Relaxed surfaces of Co5Cu4Se8 (P4/mmm)

Miller indices refer to the conventional cell with roughly a = 7.4 Å, c = 10.5 Å. A slab's termination, or an adsorbate's site, needn't be the most stable one. Unless it was free, the lattice is the bulk crystal's, which may come from another functional.

A (001) slab (10 Co, 8 Cu and 16 Se atoms, net moment 1 μB), relaxed in r2SCAN with the first 13 atoms held:
34
Lattice="7.4943 0 0 0.0468 7.4942 0 0 0 24.9135" pbc="T T F"
Se 1.96 1.948 11.043
Se 5.571 1.97 11.05
Co 3.788 3.764 11.05
Se 2.005 5.559 11.05
Se 5.616 5.581 11.058
Co 1.818 0.005 12.329
Co 0.016 1.818 12.329
Co 5.681 0.018 12.354
Co 0.053 5.681 12.354
Se 3.795 3.771 13.538
Se 3.743 0.023 13.572
Se 0.046 3.743 13.572
Se 0.009 0.009 13.817
Se 3.776 0.345 8.235
Se 0.369 3.774 8.235
Se 7.53 7.483 8.351
Se 3.517 3.495 8.496
Cu 5.707 3.837 8.947
Cu 3.873 5.683 8.947
Co 1.944 0.027 9.637
Co 0.039 1.944 9.637
Co 5.537 0.037 9.691
Co 0.072 5.537 9.691
Cu 3.786 1.915 15.059
Cu 1.939 3.774 15.059
Cu 5.647 3.761 15.063
Cu 3.796 5.623 15.063
Co 0.015 0.015 16.087
Se 1.724 1.713 16.532
Se 5.854 5.818 16.548
Cu 3.775 0.023 16.612
Se 5.825 1.714 16.553
Cu 0.046 3.774 16.612
Se 1.75 5.814 16.553

A (001) slab (10 Co, 8 Cu and 16 Se atoms, net moment 3.9 μB), relaxed in r2SCAN with the first 12 atoms held:
34
Lattice="7.4943 0 0 0.0468 7.4942 0 0 0 25.2009" pbc="T T F"
Co 1.818 0.005 11.116
Co 5.681 0.018 11.141
Co 0.016 1.818 11.116
Co 0.053 5.681 11.141
Se 3.795 3.771 12.325
Se 3.743 0.023 12.359
Se 0.046 3.743 12.359
Se 0.009 0.009 12.605
Cu 3.79 1.863 13.817
Cu 1.887 3.778 13.817
Cu 5.706 3.772 13.826
Cu 3.807 5.682 13.826
Se 0.007 0.007 7.099
Se 7.508 3.755 7.122
Se 3.801 7.484 7.122
Co 1.941 0.015 8.445
Co 5.559 0.021 8.441
Co 0.027 1.941 8.445
Co 0.056 5.559 8.441
Se 1.976 1.964 9.826
Se 5.568 1.979 9.825
Se 2.013 5.555 9.825
Se 5.6 5.565 9.831
Co 3.796 3.772 9.997
Co 0.018 0.018 14.976
Se 1.749 1.738 15.23
Se 5.814 1.739 15.251
Se 1.775 5.803 15.251
Se 5.832 5.796 15.26
Cu 3.777 2.012 16.469
Cu 2.036 3.764 16.469
Cu 5.538 3.763 16.487
Cu 3.798 5.514 16.487
Se 3.78 3.756 18.137

A (101) slab (20 Co, 16 Cu and 32 Se atoms, net moment 3.6 μB), relaxed in r2SCAN:
68
Lattice="7.4943 0 0 -0.0294 13.1206 0 0 0 25.0189" pbc="T T F"
Se 3.709 2.163 6.458
Co 5.451 1.391 7.699
Cu 3.773 4.033 7.798
Se 0.01 9.002 7.862
Se 0.014 2.475 7.966
Se 1.722 5.46 7.997
Se 5.805 5.458 8.007
Se 3.763 9.287 7.95
Se 5.581 12.193 8.045
Co 2.227 1.422 8.089
Se 1.973 12.122 8.067
Cu 1.984 7.797 8.18
Cu 5.536 7.789 8.186
Co 0.058 0.265 8.612
Cu 3.76 6.259 8.878
Co 0.067 11.034 9.105
Co 0.032 4.47 9.516
Co 3.765 11.132 9.547
Cu 3.875 2.295 9.767
Co 0.045 8.757 10.187
Se 3.782 0.034 10.819
Se 1.862 3.366 10.78
Se 5.744 3.413 10.812
Se 2.013 9.932 10.942
Se 5.536 9.938 10.913
Se 0.001 13.115 10.93
Se 0.024 6.529 10.987
Se 3.777 6.777 11.173
Co 0.013 10.931 11.646
Cu 1.873 1.15 11.804
Cu 5.688 1.174 11.806
Cu 3.776 4.504 11.759
Co 1.809 7.769 11.797
Co 5.739 7.79 11.781
Cu 1.87 3.406 13.213
Cu 5.685 3.429 13.215
Co 1.79 9.91 13.238
Co 5.72 9.931 13.222
Cu 3.783 0.076 13.26
Co 0.022 6.768 13.373
Se 3.752 10.923 13.846
Se 0.01 11.171 14.032
Se 0.033 4.584 14.089
Se 1.993 7.762 14.106
Se 5.516 7.768 14.077
Se 1.814 1.166 14.207
Se 5.696 1.213 14.239
Se 3.776 4.545 14.2
Co -0.01 8.943 14.832
Cu 3.684 2.284 15.252
Co 0.033 0.109 15.503
Co 3.764 6.568 15.472
Co 7.462 6.666 15.914
Cu 3.769 11.441 16.141
Co 0.006 4.314 16.406
Cu 1.993 9.911 16.833
Cu 5.545 9.903 16.839
Co 5.332 3.157 16.93
Se 1.948 5.506 16.974
Se 5.556 5.578 16.952
Se 1.724 12.242 17.012
Se 5.807 12.24 17.022
Se 0.05 2.105 17.053
Se 3.766 8.413 17.069
Cu 3.785 0.546 17.22
Se 0.025 8.698 17.157
Co 2.108 3.188 17.32
Se 3.85 2.416 18.561
